Relaxed structures from a DFT study of Mg at the coincidence interface of Cu(111) with Ta-terminated WC-type TaN(0001)

They can include metastable forms and reference structures, such as a clean host or a free molecule. Learned potentials proposed many of the starting structures, and made any amorphous part.

A periodic cell (Cu83MgN27Ta36), relaxed in r2SCAN with the first 30 atoms held:
147
Lattice="7.5849 4.3791 0 -7.5849 4.3791 0 0 0 25.7241" pbc="T T T"
N 2.486 1.462 21.23
N -0.05 2.927 21.23
N 5.007 2.927 21.23
N -2.579 4.377 21.23
N 2.478 4.377 21.23
N 7.535 4.377 21.23
N -0.042 5.841 21.23
N 5.015 5.841 21.23
N 2.478 7.306 21.23
Ta -0.865 1.463 22.699
Ta -3.431 2.9 22.699
Ta 1.626 2.899 22.699
Ta -5.96 4.403 22.699
Ta -0.904 4.404 22.699
Ta 4.153 4.404 22.699
Ta -3.393 5.842 22.699
Ta 1.664 5.842 22.699
Ta -0.902 7.279 22.699
Cu -1.906 1.466 25.014
Cu 0.795 1.462 24.975
Cu -5.442 3.501 25.014
Cu -0.385 3.5 25.014
Cu 4.672 3.501 25.014
Cu -2.908 3.8 25.014
Cu 2.149 3.8 25.014
Cu -4.434 5.844 25.014
Cu -1.733 5.841 24.975
Cu 0.622 5.845 25.014
Cu 3.324 5.841 24.975
Cu -0.38 8.179 25.014
Cu -0.483 0.772 1.361
Cu -4.22 2.915 1.359
Cu -1.733 2.923 1.353
Cu 0.836 2.916 1.362
Cu 3.324 2.921 1.353
Cu -5.551 5.08 1.361
Cu -0.493 5.081 1.363
Cu 2.046 5.149 1.362
Cu 4.563 5.079 1.363
Cu -3.011 5.15 1.359
Cu -1.691 7.295 1.362
Cu 0.797 7.302 1.353
Cu -2.992 2.184 3.42
Cu -0.469 2.203 3.42
Cu 2.064 2.186 3.42
Cu -6.798 4.381 3.421
Cu -4.261 4.382 3.412
Cu -1.74 4.381 3.421
Cu 0.796 4.383 3.423
Cu 3.316 4.374 3.421
Cu 5.852 4.382 3.421
Cu -2.991 6.578 3.42
Cu -0.458 6.568 3.421
Cu 2.065 6.577 3.42
Cu -1.734 1.465 5.486
Cu 0.786 1.469 5.469
Cu -2.998 3.65 5.473
Cu 2.058 3.644 5.489
Cu 4.59 3.648 5.487
Cu -5.524 3.654 5.472
Cu -0.472 3.658 5.489
Cu -4.257 5.842 5.472
Cu -1.717 5.847 5.469
Cu 0.806 5.844 5.488
Cu 3.326 5.826 5.469
Cu -0.464 8.033 5.487
Cu -0.472 0.736 7.544
Cu -4.264 2.896 7.51
Cu 0.78 2.927 7.55
Cu -5.541 5.131 7.508
Cu -2.966 5.121 7.509
Cu -0.451 5.126 7.549
Cu 2.068 5.093 7.549
Cu 4.592 5.106 7.543
Cu -1.724 7.307 7.545
Cu -1.743 2.932 7.559
Cu 3.326 2.907 7.559
Cu 0.813 7.309 7.559
Cu -2.995 2.177 9.612
Cu -0.48 2.16 9.618
Cu 2.017 2.259 9.628
Cu -6.799 4.39 9.611
Mg -4.257 4.383 9.643
Cu -1.648 4.389 9.627
Cu 0.799 4.382 9.628
Cu 3.364 4.384 9.617
Cu 5.855 4.383 9.623
Cu 2.029 6.498 9.628
Cu -2.978 6.578 9.613
Cu -0.486 6.602 9.618
Cu 0.799 1.433 11.732
Cu -1.881 1.454 11.698
Cu -5.47 3.469 11.75
Cu -0.349 3.487 11.713
Cu 4.674 3.526 11.699
Cu -2.859 3.789 11.75
Cu 2.149 3.834 11.712
Cu 0.597 5.823 11.711
Cu -4.445 5.888 11.749
Cu -1.758 5.856 11.732
Cu 3.352 5.859 11.732
Cu -0.395 8.164 11.699
Ta -0.866 1.464 14.02
Ta -3.437 2.895 14.028
Ta 1.624 2.901 14.018
Ta -5.961 4.411 14.029
Ta -0.902 4.404 14.019
Ta 4.152 4.401 14.021
Ta -3.386 5.838 14.028
Ta 1.663 5.839 14.018
Ta -0.901 7.278 14.02
N 2.488 1.464 15.492
N -0.051 2.928 15.488
N 5.007 2.926 15.491
N -2.578 4.374 15.492
N 2.477 4.376 15.489
N 7.534 4.378 15.491
N -0.041 5.841 15.488
N 5.013 5.84 15.49
N 2.475 7.306 15.492
Ta -0.891 1.462 16.913
Ta -3.419 2.922 16.915
Ta 1.638 2.922 16.913
Ta -5.947 4.381 16.915
Ta -0.89 4.381 16.913
Ta 4.167 4.38 16.913
Ta -3.419 5.841 16.915
Ta 1.637 5.841 16.913
Ta -0.89 7.301 16.913
N 2.481 1.462 18.361
N -0.048 2.922 18.36
N 5.009 2.922 18.361
N -2.576 4.381 18.361
N 2.48 4.381 18.36
N 7.537 4.381 18.361
N -0.047 5.841 18.36
N 5.01 5.841 18.361
N 2.48 7.301 18.361
Ta -0.891 1.462 19.807
Ta -3.418 2.922 19.807
Ta 1.638 2.922 19.807
Ta -5.947 4.381 19.807
Ta -0.89 4.381 19.807
Ta 4.167 4.381 19.807
Ta -3.419 5.841 19.807
Ta 1.638 5.841 19.807
Ta -0.89 7.301 19.807

A periodic cell (Cu83MgN27Ta36), relaxed in r2SCAN with the first 30 atoms held:
147
Lattice="7.5849 4.3791 0 -7.5849 4.3791 0 0 0 25.7241" pbc="T T T"
N 2.486 1.462 21.23
N -0.05 2.927 21.23
N 5.007 2.927 21.23
N -2.579 4.377 21.23
N 2.478 4.377 21.23
N 7.535 4.377 21.23
N -0.042 5.841 21.23
N 5.015 5.841 21.23
N 2.478 7.306 21.23
Ta -0.865 1.463 22.699
Ta -3.431 2.9 22.699
Ta 1.626 2.899 22.699
Ta -5.96 4.403 22.699
Ta -0.904 4.404 22.699
Ta 4.153 4.404 22.699
Ta -3.393 5.842 22.699
Ta 1.664 5.842 22.699
Ta -0.902 7.279 22.699
Cu -1.906 1.466 25.014
Cu 0.795 1.462 24.975
Cu -5.442 3.501 25.014
Cu -0.385 3.5 25.014
Cu 4.672 3.501 25.014
Cu -2.908 3.8 25.014
Cu 2.149 3.8 25.014
Cu -4.434 5.844 25.014
Cu -1.733 5.841 24.975
Cu 0.622 5.845 25.014
Cu 3.324 5.841 24.975
Cu -0.38 8.179 25.014
Cu -0.492 0.773 1.359
Cu -4.23 2.917 1.363
Cu -1.743 2.924 1.355
Cu 0.826 2.918 1.361
Cu 3.315 2.925 1.353
Cu -5.561 5.081 1.36
Cu -0.505 5.082 1.362
Cu 4.554 5.082 1.363
Cu -3.023 5.152 1.359
Cu 2.035 5.151 1.359
Cu -1.701 7.297 1.362
Cu 0.787 7.302 1.355
Cu -3.01 2.187 3.426
Cu -0.483 2.203 3.419
Cu 2.047 2.188 3.417
Cu -6.815 4.381 3.421
Cu -4.281 4.384 3.416
Cu -1.765 4.385 3.42
Cu 0.775 4.386 3.416
Cu 3.298 4.383 3.421
Cu 5.839 4.388 3.416
Cu -3.01 6.582 3.419
Cu -0.482 6.566 3.426
Cu 2.046 6.575 3.421
Cu -1.751 1.469 5.486
Cu 0.771 1.465 5.472
Cu -5.552 3.645 5.472
Cu -3.031 3.654 5.486
Cu -0.507 3.664 5.469
Cu 2.032 3.654 5.474
Cu 4.573 3.664 5.469
Cu -4.284 5.846 5.472
Cu -1.763 5.847 5.484
Cu 0.773 5.84 5.487
Cu 3.299 5.839 5.489
Cu -0.491 8.034 5.486
Cu -1.777 2.934 7.547
Cu 0.73 2.941 7.511
Cu 3.318 2.942 7.514
Cu -5.554 5.101 7.514
Cu -0.509 5.126 7.543
Cu 4.571 5.128 7.546
Cu -1.762 7.312 7.544
Cu 0.766 7.294 7.55
Cu -0.485 0.735 7.553
Cu -4.304 2.917 7.551
Cu -3.039 5.113 7.551
Cu 2.03 5.094 7.557
Cu -3.058 2.233 9.622
Cu -0.575 2.153 9.614
Mg 1.995 2.251 9.648
Cu -6.813 4.356 9.613
Cu -4.289 4.36 9.632
Cu -1.735 4.39 9.616
Cu 0.724 4.443 9.63
Cu 3.344 4.441 9.624
Cu 5.802 4.383 9.62
Cu -3.007 6.531 9.608
Cu 2.008 6.541 9.618
Cu -0.532 6.606 9.62
Cu -1.947 1.444 11.718
Cu -5.518 3.512 11.685
Cu -0.402 3.488 11.689
Cu 4.579 3.482 11.682
Cu -2.946 3.792 11.697
Cu 2.095 3.881 11.748
Cu -1.79 5.839 11.743
Cu 0.561 5.86 11.729
Cu 3.294 5.89 11.744
Cu -0.481 8.164 11.68
Cu 0.718 1.415 11.783
Cu -4.485 5.789 11.775
Ta -0.869 1.462 14.029
Ta -3.427 2.899 14.02
Ta 1.631 2.89 14.021
Ta -5.951 4.403 14.023
Ta -0.895 4.405 14.014
Ta 4.158 4.406 14.015
Ta -3.382 5.843 14.036
Ta 1.666 5.839 14.025
Ta -0.896 7.278 14.017
N 2.492 1.46 15.493
N -0.047 2.926 15.489
N 5.012 2.928 15.491
N -2.573 4.377 15.491
N 2.482 4.375 15.488
N 7.538 4.377 15.489
N -0.037 5.841 15.488
N 5.016 5.841 15.49
N 2.482 7.305 15.491
Ta -0.887 1.462 16.914
Ta -3.415 2.922 16.914
Ta 1.642 2.922 16.913
Ta -5.943 4.38 16.914
Ta -0.886 4.38 16.912
Ta 4.17 4.38 16.913
Ta -3.415 5.841 16.916
Ta 1.641 5.84 16.913
Ta -0.886 7.301 16.913
N 2.484 1.462 18.361
N -0.045 2.922 18.36
N 5.012 2.923 18.36
N -2.573 4.38 18.361
N 2.483 4.381 18.36
N 7.54 4.381 18.36
N -0.045 5.841 18.36
N 5.012 5.841 18.36
N 2.483 7.301 18.36
Ta -0.889 1.462 19.807
Ta -3.417 2.922 19.807
Ta 1.64 2.922 19.807
Ta -5.945 4.381 19.807
Ta -0.889 4.381 19.807
Ta 4.168 4.381 19.807
Ta -3.418 5.841 19.808
Ta 1.639 5.841 19.807
Ta -0.888 7.301 19.807

A periodic cell (Cu83MgN27Ta36), relaxed in r2SCAN with the first 30 atoms held:
147
Lattice="7.5849 4.3791 0 -7.5849 4.3791 0 0 0 25.7241" pbc="T T T"
N 2.486 1.462 21.23
N -0.05 2.927 21.23
N 5.007 2.927 21.23
N -2.579 4.377 21.23
N 2.478 4.377 21.23
N 7.535 4.377 21.23
N -0.042 5.841 21.23
N 5.015 5.841 21.23
N 2.478 7.306 21.23
Ta -0.865 1.463 22.699
Ta -3.431 2.9 22.699
Ta 1.626 2.899 22.699
Ta -5.96 4.403 22.699
Ta -0.904 4.404 22.699
Ta 4.153 4.404 22.699
Ta -3.393 5.842 22.699
Ta 1.664 5.842 22.699
Ta -0.902 7.279 22.699
Cu -1.906 1.466 25.014
Cu 0.795 1.462 24.975
Cu -5.442 3.501 25.014
Cu -0.385 3.5 25.014
Cu 4.672 3.501 25.014
Cu -2.908 3.8 25.014
Cu 2.149 3.8 25.014
Cu -4.434 5.844 25.014
Cu -1.733 5.841 24.975
Cu 0.622 5.845 25.014
Cu 3.324 5.841 24.975
Cu -0.38 8.179 25.014
Cu -0.482 0.771 1.358
Cu -4.22 2.915 1.36
Cu -1.733 2.922 1.353
Cu 0.838 2.915 1.358
Cu 3.326 2.923 1.352
Cu -5.55 5.079 1.359
Cu -0.493 5.079 1.361
Cu 2.046 5.149 1.36
Cu 4.564 5.08 1.361
Cu -3.011 5.15 1.36
Cu -1.69 7.294 1.36
Cu 0.797 7.3 1.353
Cu -2.992 2.185 3.421
Cu -0.464 2.199 3.415
Cu 2.068 2.185 3.415
Cu -6.796 4.378 3.416
Cu -4.261 4.383 3.413
Cu -1.742 4.38 3.421
Cu 0.797 4.379 3.413
Cu 3.319 4.381 3.422
Cu 5.856 4.382 3.413
Cu -2.989 6.58 3.42
Cu -0.461 6.561 3.42
Cu 2.066 6.575 3.421
Cu -1.728 1.464 5.473
Cu 0.8 1.46 5.464
Cu 2.064 3.65 5.474
Cu -5.523 3.65 5.473
Cu -3.004 3.653 5.478
Cu -0.469 3.653 5.473
Cu 4.599 3.658 5.477
Cu -4.252 5.844 5.472
Cu -1.728 5.84 5.482
Cu 0.803 5.831 5.476
Cu 3.328 5.839 5.488
Cu -0.465 8.025 5.473
Cu -0.459 0.724 7.517
Cu -1.746 2.932 7.523
Cu 0.794 2.922 7.517
Cu 3.348 2.934 7.523
Cu -5.513 5.117 7.516
Cu -2.993 5.11 7.544
Cu -0.459 5.109 7.543
Cu -1.726 7.303 7.544
Cu 0.803 7.279 7.523
Cu -4.271 2.923 7.551
Cu 2.072 5.096 7.551
Cu 4.606 5.123 7.55
Cu -0.506 2.179 9.538
Cu 2.079 2.236 9.537
Cu -6.748 4.347 9.536
Cu -3.025 2.231 9.616
Cu -4.27 4.39 9.622
Cu -1.704 4.392 9.603
Cu 0.804 4.359 9.622
Cu 3.384 4.391 9.617
Cu 5.878 4.39 9.622
Cu -2.989 6.546 9.604
Cu 2.05 6.52 9.618
Cu -0.482 6.582 9.603
Mg 0.803 1.46 11.633
Cu -1.912 1.459 11.701
Cu -5.421 3.49 11.707
Cu -0.424 3.546 11.673
Cu 4.698 3.517 11.695
Cu -2.919 3.801 11.694
Cu 2.164 3.81 11.706
Cu -1.725 5.84 11.739
Cu 0.638 5.819 11.689
Cu 3.331 5.841 11.733
Cu -4.36 5.862 11.668
Cu -0.382 8.108 11.671
Ta -0.88 1.461 14.041
Ta -3.432 2.898 14.015
Ta 1.632 2.913 14.043
Ta -5.952 4.39 14.043
Ta -0.901 4.401 14.017
Ta 4.151 4.404 14.016
Ta -3.397 5.839 14.015
Ta 1.664 5.842 14.015
Ta -0.904 7.283 14.016
N 2.487 1.462 15.494
N -0.052 2.928 15.494
N 5.005 2.926 15.486
N -2.579 4.377 15.486
N 2.478 4.379 15.493
N 7.533 4.376 15.494
N -0.044 5.842 15.486
N 5.012 5.841 15.492
N 2.478 7.304 15.493
Ta -0.891 1.462 16.918
Ta -3.419 2.922 16.913
Ta 1.638 2.922 16.919
Ta -5.947 4.381 16.919
Ta -0.891 4.382 16.913
Ta 4.166 4.381 16.913
Ta -3.419 5.841 16.913
Ta 1.637 5.841 16.913
Ta -0.891 7.301 16.912
N 2.482 1.462 18.362
N -0.048 2.923 18.362
N 5.009 2.922 18.359
N -2.576 4.381 18.359
N 2.48 4.382 18.361
N 7.536 4.38 18.362
N -0.048 5.841 18.359
N 5.009 5.841 18.361
N 2.481 7.301 18.361
Ta -0.891 1.462 19.808
Ta -3.418 2.922 19.807
Ta 1.638 2.922 19.808
Ta -5.947 4.381 19.808
Ta -0.89 4.381 19.807
Ta 4.167 4.381 19.807
Ta -3.419 5.841 19.807
Ta 1.637 5.841 19.807
Ta -0.89 7.301 19.807

A periodic cell (Cu83MgN27Ta36), relaxed in r2SCAN with the first 30 atoms held:
147
Lattice="7.5849 4.3791 0 -7.5849 4.3791 0 0 0 25.7241" pbc="T T T"
N 2.486 1.462 21.23
N -0.05 2.927 21.23
N 5.007 2.927 21.23
N -2.579 4.377 21.23
N 2.478 4.377 21.23
N 7.535 4.377 21.23
N -0.042 5.841 21.23
N 5.015 5.841 21.23
N 2.478 7.306 21.23
Ta -0.865 1.463 22.699
Ta -3.431 2.9 22.699
Ta 1.626 2.899 22.699
Ta -5.96 4.403 22.699
Ta -0.904 4.404 22.699
Ta 4.153 4.404 22.699
Ta -3.393 5.842 22.699
Ta 1.664 5.842 22.699
Ta -0.902 7.279 22.699
Cu -1.906 1.466 25.014
Cu 0.795 1.462 24.975
Cu -5.442 3.501 25.014
Cu -0.385 3.5 25.014
Cu 4.672 3.501 25.014
Cu -2.908 3.8 25.014
Cu 2.149 3.8 25.014
Cu -4.434 5.844 25.014
Cu -1.733 5.841 24.975
Cu 0.622 5.845 25.014
Cu 3.324 5.841 24.975
Cu -0.38 8.179 25.014
Cu -0.481 0.764 1.36
Cu -4.218 2.909 1.359
Cu -1.73 2.916 1.352
Cu 0.839 2.91 1.358
Cu 3.326 2.916 1.35
Cu -5.548 5.072 1.36
Cu -3.01 5.143 1.362
Cu -0.492 5.073 1.36
Cu 2.047 5.144 1.358
Cu 4.567 5.073 1.36
Cu -1.689 7.288 1.359
Cu 0.798 7.295 1.355
Cu -2.986 2.174 3.419
Cu -0.458 2.189 3.416
Cu 2.07 2.172 3.414
Cu -6.794 4.366 3.423
Cu -4.258 4.368 3.418
Cu -1.739 4.368 3.421
Cu 0.799 4.372 3.412
Cu 3.321 4.369 3.416
Cu 5.859 4.37 3.416
Cu -2.99 6.567 3.416
Cu -0.462 6.552 3.422
Cu 2.068 6.565 3.417
Cu 0.806 1.443 5.472
Cu -1.714 1.45 5.472
Cu -5.521 3.627 5.479
Cu -2.993 3.632 5.486
Cu -0.463 3.64 5.472
Cu 2.065 3.633 5.466
Cu 4.596 3.638 5.471
Cu -4.252 5.822 5.473
Cu -1.734 5.826 5.477
Cu 0.804 5.826 5.476
Cu 3.335 5.824 5.473
Cu -0.464 8.01 5.489
Cu -0.444 0.705 7.543
Cu -4.259 2.889 7.548
Cu -1.715 2.908 7.543
Cu 0.8 2.901 7.517
Cu 3.336 2.899 7.52
Cu -5.51 5.075 7.521
Cu -0.471 5.108 7.518
Cu 2.075 5.085 7.523
Cu 4.626 5.106 7.512
Cu -1.739 7.282 7.549
Cu -2.993 5.085 7.55
Cu 0.804 7.271 7.561
Cu 2.049 2.158 9.542
Cu 0.764 4.369 9.546
Cu 3.423 4.379 9.531
Cu -0.452 2.138 9.608
Cu -2.99 2.198 9.597
Cu -4.257 4.332 9.614
Cu -6.732 4.351 9.616
Cu -1.698 4.371 9.603
Cu 5.886 4.361 9.61
Cu -3.022 6.518 9.629
Cu 2.056 6.48 9.635
Cu -0.501 6.579 9.616
Mg 2.168 3.763 11.581
Cu -1.858 1.422 11.674
Cu 0.806 1.449 11.746
Cu -5.44 3.456 11.712
Cu -0.421 3.485 11.689
Cu 4.766 3.493 11.711
Cu -2.904 3.749 11.68
Cu -4.414 5.739 11.681
Cu -1.751 5.794 11.737
Cu 0.589 5.841 11.703
Cu 3.393 5.855 11.732
Cu -0.346 8.163 11.696
Ta -0.867 1.465 14.011
Ta -3.433 2.908 14.014
Ta -5.959 4.405 14.015
Ta -0.897 4.406 14.016
Ta 4.144 4.404 14.027
Ta 1.67 5.837 14.022
Ta -3.396 5.851 14.014
Ta -0.904 7.283 14.013
Ta 1.617 2.897 14.085
N 2.486 1.461 15.499
N -0.057 2.928 15.499
N 5.005 2.93 15.488
N -2.578 4.383 15.484
N 2.478 4.381 15.507
N 7.533 4.379 15.483
N -0.042 5.843 15.486
N 5.013 5.844 15.486
N 2.477 7.309 15.487
Ta -0.893 1.463 16.912
Ta -3.419 2.925 16.911
Ta 1.637 2.924 16.927
Ta -5.948 4.381 16.913
Ta -0.892 4.384 16.914
Ta 4.166 4.383 16.916
Ta -3.419 5.843 16.914
Ta 1.637 5.844 16.915
Ta -0.891 7.303 16.91
N 2.482 1.461 18.363
N -0.051 2.923 18.363
N 5.009 2.923 18.36
N -2.577 4.382 18.36
N 2.48 4.384 18.365
N 7.536 4.382 18.358
N -0.048 5.843 18.36
N 5.009 5.843 18.36
N 2.48 7.303 18.36
Ta -0.891 1.462 19.807
Ta -3.418 2.923 19.806
Ta 1.638 2.922 19.81
Ta -5.947 4.381 19.807
Ta -0.89 4.382 19.807
Ta 4.167 4.382 19.808
Ta -3.419 5.842 19.807
Ta 1.637 5.842 19.808
Ta -0.89 7.302 19.806

A periodic cell (Cu84MgN27Ta36), relaxed in r2SCAN with the first 30 atoms held:
148
Lattice="7.5849 4.3791 0 -7.5849 4.3791 0 0 0 25.7241" pbc="T T T"
N 2.486 1.462 21.23
N -0.05 2.927 21.23
N 5.007 2.927 21.23
N -2.579 4.377 21.23
N 2.478 4.377 21.23
N 7.535 4.377 21.23
N -0.042 5.841 21.23
N 5.015 5.841 21.23
N 2.478 7.306 21.23
Ta -0.865 1.463 22.699
Ta -3.431 2.9 22.699
Ta 1.626 2.899 22.699
Ta -5.96 4.403 22.699
Ta -0.904 4.404 22.699
Ta 4.153 4.404 22.699
Ta -3.393 5.842 22.699
Ta 1.664 5.842 22.699
Ta -0.902 7.279 22.699
Cu -1.906 1.466 25.014
Cu 0.795 1.462 24.975
Cu -5.442 3.501 25.014
Cu -0.385 3.5 25.014
Cu 4.672 3.501 25.014
Cu -2.908 3.8 25.014
Cu 2.149 3.8 25.014
Cu -4.434 5.844 25.014
Cu -1.733 5.841 24.975
Cu 0.622 5.845 25.014
Cu 3.324 5.841 24.975
Cu -0.38 8.179 25.014
Cu -0.479 0.772 1.347
Cu -4.213 2.913 1.346
Cu -1.728 2.921 1.344
Cu 0.842 2.912 1.346
Cu 3.329 2.921 1.34
Cu -5.544 5.075 1.347
Cu -0.49 5.077 1.348
Cu 2.047 5.149 1.346
Cu 4.565 5.078 1.347
Cu -3.005 5.151 1.346
Cu -1.685 7.296 1.345
Cu 0.8 7.3 1.336
Cu -2.983 2.182 3.401
Cu -0.456 2.197 3.4
Cu 2.075 2.179 3.391
Cu -6.786 4.377 3.389
Cu -4.246 4.377 3.388
Cu -1.733 4.378 3.401
Cu 0.799 4.375 3.389
Cu 3.32 4.378 3.393
Cu 5.86 4.386 3.39
Cu -2.981 6.58 3.391
Cu -0.455 6.564 3.389
Cu 2.071 6.574 3.389
Cu 0.813 1.456 5.438
Cu -5.504 3.644 5.428
Cu 2.063 3.642 5.433
Cu 4.601 3.66 5.433
Cu -4.237 5.835 5.431
Cu -1.717 5.842 5.438
Cu 0.802 5.835 5.429
Cu 3.333 5.835 5.439
Cu -0.454 8.037 5.429
Cu -1.717 1.468 5.456
Cu -2.978 3.643 5.456
Cu -0.463 3.646 5.456
Cu -0.452 0.74 7.494
Cu -4.233 2.914 7.494
Cu 0.797 2.908 7.496
Cu 3.342 2.921 7.455
Cu -5.492 5.095 7.462
Cu -2.96 5.102 7.494
Cu -0.458 5.101 7.493
Cu 2.059 5.102 7.466
Cu 4.604 5.128 7.498
Cu -1.709 7.319 7.463
Cu 0.815 7.298 7.462
Cu -1.715 2.92 7.557
Cu 2.082 2.158 9.468
Cu -6.765 4.381 9.5
Cu -4.22 4.383 9.539
Cu 0.814 4.359 9.546
Cu 3.32 4.391 9.476
Cu 5.857 4.391 9.547
Cu -2.951 6.585 9.468
Cu -0.455 6.566 9.496
Cu 2.086 6.562 9.504
Cu -0.456 2.137 9.624
Cu -3.013 2.224 9.628
Cu -1.661 4.395 9.626
Cu 2.061 3.439 11.517
Cu 4.447 3.757 11.524
Cu -4.057 5.913 11.506
Mg 0.803 7.29 11.607
Cu 1.28 1.109 11.677
Cu 2.799 5.602 11.686
Cu -1.645 6.401 11.674
Cu -4.542 3.582 11.819
Cu 6.7 4.529 11.827
Cu 0.27 5.011 11.827
Cu -2.538 1.775 11.922
Cu -0.332 2.775 11.919
Cu -2.302 4.179 11.915
Ta 1.62 2.915 13.996
Ta -5.956 4.393 14.046
Ta 4.167 4.399 13.999
Ta -3.405 5.83 13.993
Ta 1.653 5.841 14.049
Ta -0.9 7.287 14.045
Ta -0.895 1.461 14.077
Ta -3.418 2.925 14.075
Ta -0.888 4.377 14.075
N 2.48 1.462 15.486
N -0.046 2.923 15.51
N 5.007 2.922 15.486
N -2.579 4.383 15.509
N 2.48 4.38 15.488
N 7.535 4.376 15.509
N -0.044 5.843 15.51
N 5.008 5.838 15.511
N 2.476 7.305 15.51
Ta -0.89 1.461 16.934
Ta -3.42 2.921 16.934
Ta 1.641 2.921 16.914
Ta -5.947 4.382 16.925
Ta -0.89 4.382 16.934
Ta 4.164 4.378 16.915
Ta -3.421 5.844 16.913
Ta 1.638 5.84 16.926
Ta -0.892 7.301 16.925
N 2.482 1.464 18.363
N -0.045 2.922 18.37
N 5.007 2.922 18.363
N -2.578 4.384 18.369
N 2.481 4.379 18.364
N 7.537 4.38 18.371
N -0.047 5.842 18.371
N 5.008 5.838 18.37
N 2.479 7.301 18.371
Ta -0.891 1.462 19.814
Ta -3.418 2.922 19.814
Ta 1.639 2.922 19.81
Ta -5.946 4.381 19.812
Ta -0.89 4.381 19.814
Ta 4.166 4.38 19.81
Ta -3.419 5.842 19.809
Ta 1.638 5.84 19.812
Ta -0.891 7.301 19.812

A periodic cell (Cu84MgN27Ta36), relaxed in r2SCAN with the first 30 atoms held:
148
Lattice="7.5849 4.3791 0 -7.5849 4.3791 0 0 0 25.7241" pbc="T T T"
N 2.486 1.462 21.23
N -0.05 2.927 21.23
N 5.007 2.927 21.23
N -2.579 4.377 21.23
N 2.478 4.377 21.23
N 7.535 4.377 21.23
N -0.042 5.841 21.23
N 5.015 5.841 21.23
N 2.478 7.306 21.23
Ta -0.865 1.463 22.699
Ta -3.431 2.9 22.699
Ta 1.626 2.899 22.699
Ta -5.96 4.403 22.699
Ta -0.904 4.404 22.699
Ta 4.153 4.404 22.699
Ta -3.393 5.842 22.699
Ta 1.664 5.842 22.699
Ta -0.902 7.279 22.699
Cu -1.906 1.466 25.014
Cu 0.795 1.462 24.975
Cu -5.442 3.501 25.014
Cu -0.385 3.5 25.014
Cu 4.672 3.501 25.014
Cu -2.908 3.8 25.014
Cu 2.149 3.8 25.014
Cu -4.434 5.844 25.014
Cu -1.733 5.841 24.975
Cu 0.622 5.845 25.014
Cu 3.324 5.841 24.975
Cu -0.38 8.179 25.014
Cu -0.488 0.762 1.348
Cu -4.223 2.903 1.344
Cu -1.736 2.912 1.339
Cu 0.833 2.908 1.347
Cu 3.32 2.91 1.336
Cu -5.557 5.068 1.347
Cu -3.018 5.14 1.345
Cu -0.498 5.069 1.347
Cu 2.041 5.141 1.349
Cu 4.56 5.065 1.347
Cu -1.693 7.283 1.349
Cu 0.792 7.291 1.343
Cu -2.999 2.162 3.387
Cu -0.474 2.184 3.393
Cu 2.054 2.168 3.392
Cu -6.81 4.361 3.4
Cu -4.275 4.361 3.384
Cu -1.75 4.363 3.388
Cu 0.79 4.368 3.395
Cu 3.311 4.353 3.391
Cu 5.848 4.357 3.396
Cu -0.466 6.545 3.404
Cu -3.001 6.555 3.391
Cu 2.058 6.56 3.397
Cu -1.741 1.43 5.435
Cu 0.776 1.441 5.437
Cu -5.548 3.629 5.446
Cu -3.015 3.623 5.42
Cu -0.48 3.636 5.433
Cu 2.051 3.627 5.445
Cu 4.584 3.609 5.445
Cu -4.281 5.815 5.429
Cu -1.737 5.815 5.436
Cu 3.318 5.796 5.424
Cu 0.8 5.822 5.463
Cu -0.477 7.996 5.467
Cu -4.288 2.846 7.43
Cu -3.016 5.097 7.443
Cu -0.475 0.695 7.495
Cu -1.751 2.895 7.453
Cu 0.783 2.909 7.475
Cu 3.31 2.883 7.503
Cu 4.58 5.043 7.472
Cu -5.561 5.094 7.485
Cu -0.475 5.103 7.49
Cu 2.059 5.075 7.522
Cu -1.745 7.253 7.527
Cu 0.788 7.27 7.562
Cu -3.013 2.093 9.447
Cu -4.253 4.251 9.374
Cu -0.462 2.182 9.481
Cu -1.784 4.38 9.459
Cu 0.741 4.381 9.533
Cu 5.864 4.355 9.536
Cu 2.035 2.204 9.561
Cu 3.309 4.314 9.59
Cu -6.753 4.371 9.613
Cu -3.059 6.528 9.615
Cu 2.036 6.482 9.641
Cu -0.535 6.58 9.637
Cu -1.558 1.49 11.522
Cu -3.01 3.386 11.459
Cu -0.667 3.77 11.505
Mg -4.81 5.053 11.589
Cu 0.817 2.065 11.735
Cu 3.771 5.463 11.694
Cu -2.268 5.577 11.746
Cu 3.308 2.954 11.774
Cu 5.517 3.533 11.788
Cu 1.622 4.483 11.791
Cu -0.003 6.14 11.919
Cu 2.179 7.146 11.934
Cu 0.182 8.553 11.925
Ta -0.869 1.452 14
Ta -3.434 2.925 13.987
Ta 1.653 2.91 14.042
Ta -0.885 4.405 13.997
Ta 4.167 4.385 14.032
Ta -5.951 4.386 14.093
Ta 1.638 5.839 14.072
Ta -3.417 5.869 14.058
Ta -0.888 7.305 14.071
N 2.485 1.471 15.522
N -0.045 2.925 15.484
N 5.009 2.929 15.514
N -2.574 4.386 15.484
N 2.486 4.381 15.508
N 7.536 4.385 15.513
N -0.046 5.84 15.508
N 5.012 5.846 15.481
N 2.487 7.304 15.508
Ta -0.89 1.468 16.914
Ta -3.413 2.925 16.911
Ta 1.638 2.925 16.926
Ta -5.944 4.385 16.938
Ta -0.89 4.381 16.912
Ta 4.17 4.387 16.923
Ta -3.416 5.842 16.929
Ta 1.642 5.842 16.932
Ta -0.889 7.303 16.934
N 2.483 1.465 18.373
N -0.048 2.924 18.363
N 5.01 2.924 18.371
N -2.573 4.381 18.363
N 2.483 4.383 18.37
N 7.537 4.386 18.37
N -0.047 5.84 18.369
N 5.012 5.845 18.362
N 2.486 7.302 18.37
Ta -0.89 1.464 19.809
Ta -3.417 2.923 19.809
Ta 1.639 2.923 19.812
Ta -5.946 4.382 19.815
Ta -0.889 4.381 19.809
Ta 4.168 4.382 19.811
Ta -3.418 5.842 19.813
Ta 1.639 5.842 19.813
Ta -0.889 7.302 19.814
